Relaxed structures: P-3m1 SrMg2Bi2(10-11) on Pnnm CaBr2(100)

3 cells of SrMg2Bi2(10-11) on 4 of CaBr2(100), with [01-1-1] along [01-2]; the film is strained by −3.3% and −4.1% in the plane and +1.8% along its normal. The learned potential PET-MAD placed the film on the substrate, for up to three pairs of terminations. DFT then relaxed up to 6 Å on each side of the interface, with the rest of the substrate held and the rest of the film rigid, and the same atoms of each slab alone.

The interface (36 Bi, 48 Br, 24 Ca, 36 Mg and 18 Sr atoms), relaxed in r2SCAN+rVV10:
162
Lattice="8.6662 6.8963 0 -8.6662 6.8963 0 0 0 56" pbc="T T F"
Br 0 2.898 7.151
Br -4.333 9.795 7.151
Br 0 9.795 7.151
Br 4.333 9.795 7.151
Ca -2.166 3.378 8.864
Ca 2.167 3.378 8.864
Ca -2.166 10.275 8.864
Ca 2.167 10.275 8.864
Br -6.501 7.845 10.425
Br -2.168 7.845 10.425
Br 2.165 7.845 10.425
Br 6.498 7.845 10.425
Br -4.333 4.471 10.506
Br 0 4.471 10.506
Br 4.333 4.471 10.506
Br 0 11.367 10.506
Ca -4.335 6.867 12.096
Ca -0.002 6.867 12.096
Ca 4.332 6.867 12.096
Ca -0.002 13.764 12.096
Br -6.5 5.697 13.589
Br -2.167 5.697 13.589
Br 2.167 5.697 13.589
Br 6.5 5.697 13.589
Br 0 2.249 13.916
Br -4.333 9.145 13.916
Br 0 9.145 13.916
Br 4.333 9.145 13.916
Ca -2.167 3.448 15.402
Ca 2.166 3.448 15.402
Ca -2.166 10.344 15.402
Ca 2.167 10.344 15.402
Br -4.333 4.648 16.887
Br 0 4.648 16.887
Br 4.333 4.648 16.887
Br 0 11.544 16.887
Br -6.5 8.096 17.214
Br -2.166 8.096 17.214
Br 2.167 8.096 17.214
Br 6.5 8.096 17.214
Ca 0 0 18.699
Ca -4.333 6.896 18.699
Ca 0 6.896 18.699
Ca 4.333 6.896 18.699
Br -6.5 5.697 20.185
Br -2.167 5.697 20.185
Br 2.167 5.697 20.185
Br 6.5 5.697 20.185
Br 0 2.249 20.512
Br -4.333 9.145 20.512
Br 0 9.145 20.512
Br 4.333 9.145 20.512
Ca 2.194 10.406 21.91
Ca 2.16 3.4 22.034
Ca -2.178 10.429 21.971
Ca -2.178 3.419 22.116
Br -4.402 4.958 23.178
Br 0.034 4.986 23.166
Br 0.054 11.658 23.237
Br 4.303 4.834 23.303
Br -6.352 8.093 23.965
Br 6.403 8.128 23.998
Ca -0.01 0.089 25.331
Br -1.915 8.133 25.363
Ca -4.37 6.619 25.714
Br -2.454 4.375 25.938
Ca 0.006 5.911 25.884
Br 2.072 7.981 25.914
Ca 4.133 6.05 26.04
Br -1.962 11.875 26.04
Br 2.142 4.029 26.234
Br 1.995 12.092 26.367
Mg -1.806 8.229 28.132
Mg -1.956 3.594 28.33
Mg 6.902 5.718 28.506
Bi -0.372 1.251 28.697
Bi -0.383 5.889 29.031
Bi -0.324 10.349 29.142
Bi -4.418 8.079 29.161
Sr 2.012 8.158 29.25
Sr 1.948 3.538 29.258
Sr -6.727 5.779 29.368
Bi 4.279 5.82 29.467
Bi -4.405 3.536 29.656
Mg -2.986 5.89 30.412
Mg 5.726 8.139 30.396
Mg -2.952 10.309 30.389
Mg -0.004 1.212 31.777
Mg 0.032 5.847 31.898
Mg 0.047 10.376 31.944
Bi 1.5 3.5 32.656
Bi -7.166 5.838 32.712
Bi 1.543 8.097 32.736
Sr 3.858 5.801 32.969
Sr -4.817 8.112 32.994
Sr 3.85 10.416 33.013
Bi -2.486 5.809 33.316
Bi 6.18 8.107 33.316
Bi -2.486 10.406 33.316
Mg -1.001 3.513 34.145
Mg -1.002 8.111 34.145
Mg -1.002 12.708 34.145
Mg 1.898 3.52 35.614
Mg -6.768 5.818 35.614
Mg 1.898 8.117 35.614
Bi 3.385 5.822 36.44
Bi -5.282 8.121 36.44
Bi 3.385 10.419 36.44
Sr -2.952 5.816 36.75
Sr 5.714 8.115 36.75
Sr -2.952 10.413 36.75
Bi -0.624 3.51 37.062
Bi -0.624 8.107 37.062
Bi -0.624 12.705 37.062
Mg 0.861 1.215 37.89
Mg 0.861 5.812 37.89
Mg 0.861 10.41 37.89
Mg 3.76 5.818 39.359
Mg -4.906 8.117 39.359
Mg 3.76 10.416 39.359
Bi -3.419 5.822 40.185
Bi 5.247 8.121 40.185
Bi -3.419 10.419 40.185
Sr -1.09 3.517 40.495
Sr -1.09 8.115 40.495
Sr -1.09 12.712 40.495
Bi 1.238 1.211 40.807
Bi 1.238 5.809 40.807
Bi 1.238 10.406 40.807
Mg 2.723 3.513 41.635
Mg -5.943 5.812 41.635
Mg 2.723 8.111 41.635
Mg -3.044 5.818 43.104
Mg 5.622 8.117 43.104
Mg -3.044 10.416 43.104
Bi -1.557 3.523 43.93
Bi 7.109 5.822 43.93
Bi -1.557 8.121 43.93
Sr 0.772 1.218 44.241
Sr 0.772 5.816 44.241
Sr 0.772 10.413 44.241
Bi 3.123 3.518 44.564
Bi -5.543 5.816 44.564
Bi 3.123 8.115 44.564
Mg -4.04 3.519 45.454
Mg 4.626 5.817 45.454
Mg -4.04 8.116 45.454
Mg -1.083 3.521 46.829
Mg -1.083 8.119 46.829
Mg -1.083 12.716 46.829
Bi 0.372 1.221 47.725
Bi 0.372 5.818 47.725
Bi 0.372 10.416 47.725
Sr 2.659 3.52 47.947
Sr -6.007 5.818 47.947
Sr 2.659 8.117 47.947
Bi -3.682 3.523 48.422
Bi 4.984 5.822 48.422
Bi -3.682 8.12 48.422
Mg -2.163 5.823 48.826
Mg 6.503 8.122 48.826
Mg -2.163 10.421 48.826

The strained slab of P-3m1 SrMg2Bi2(10-11) alone (36 Bi, 36 Mg and 18 Sr atoms), relaxed in r2SCAN+rVV10:
90
Lattice="8.6662 6.8963 0 -8.6662 6.8963 0 0 0 33.6" pbc="T T F"
Mg -1.88 3.522 6.609
Mg 6.786 5.82 6.609
Mg -1.88 8.119 6.609
Bi -0.359 1.223 7.005
Bi -0.359 5.82 7.005
Bi -0.359 10.418 7.005
Sr 1.954 3.522 7.524
Sr -6.713 5.821 7.524
Sr 1.954 8.119 7.524
Bi -4.425 3.522 7.683
Bi 4.241 5.82 7.683
Bi -4.425 8.119 7.683
Mg -2.965 5.821 8.605
Mg 5.701 8.119 8.605
Mg -2.965 10.418 8.605
Mg -0.007 1.225 9.989
Mg -0.007 5.823 9.989
Mg -0.007 10.42 9.989
Bi 1.487 3.524 10.863
Bi -7.179 5.823 10.863
Bi 1.487 8.122 10.863
Sr 3.841 5.822 11.164
Sr -4.825 8.121 11.164
Sr 3.841 10.42 11.164
Bi -2.492 5.821 11.497
Bi 6.174 8.12 11.497
Bi -2.492 10.418 11.497
Mg -1.008 3.526 12.325
Mg -1.008 8.123 12.325
Mg -1.008 12.721 12.325
Mg 1.892 3.532 13.794
Mg -6.774 5.831 13.794
Mg 1.892 8.13 13.794
Bi 3.378 5.834 14.62
Bi -5.288 8.133 14.62
Bi 3.378 10.432 14.62
Sr -2.959 5.828 14.931
Sr 5.707 8.127 14.931
Sr -2.959 10.426 14.931
Bi -0.63 3.522 15.242
Bi -0.63 8.12 15.242
Bi -0.63 12.717 15.242
Mg 0.854 1.227 16.07
Mg 0.854 5.825 16.07
Mg 0.854 10.422 16.07
Mg 3.754 5.831 17.54
Mg -4.912 8.13 17.54
Mg 3.754 10.428 17.54
Bi -3.426 5.834 18.365
Bi 5.24 8.133 18.365
Bi -3.426 10.432 18.365
Sr -1.097 3.529 18.676
Sr -1.097 8.127 18.676
Sr -1.096 12.724 18.676
Bi 1.232 1.224 18.988
Bi 1.232 5.821 18.988
Bi 1.232 10.418 18.988
Mg 2.716 3.526 19.816
Mg -5.95 5.825 19.816
Mg 2.716 8.123 19.816
Mg -3.05 5.831 21.285
Mg 5.616 8.13 21.285
Mg -3.05 10.428 21.285
Bi -1.564 3.536 22.111
Bi 7.103 5.834 22.111
Bi -1.564 8.133 22.111
Sr 0.766 1.231 22.421
Sr 0.766 5.828 22.421
Sr 0.766 10.426 22.421
Bi 3.116 3.53 22.745
Bi -5.55 5.829 22.745
Bi 3.116 8.128 22.745
Mg -4.046 3.531 23.634
Mg 4.62 5.83 23.634
Mg -4.046 8.129 23.634
Mg -1.089 3.534 25.01
Mg -1.089 8.131 25.01
Mg -1.089 12.729 25.01
Bi 0.365 1.233 25.906
Bi 0.365 5.831 25.906
Bi 0.365 10.428 25.906
Sr 2.653 3.532 26.127
Sr -6.013 5.831 26.127
Sr 2.653 8.13 26.127
Bi -3.688 3.535 26.603
Bi 4.978 5.834 26.603
Bi -3.688 8.133 26.603
Mg -2.17 5.836 27.006
Mg 6.496 8.134 27.006
Mg -2.17 10.433 27.006
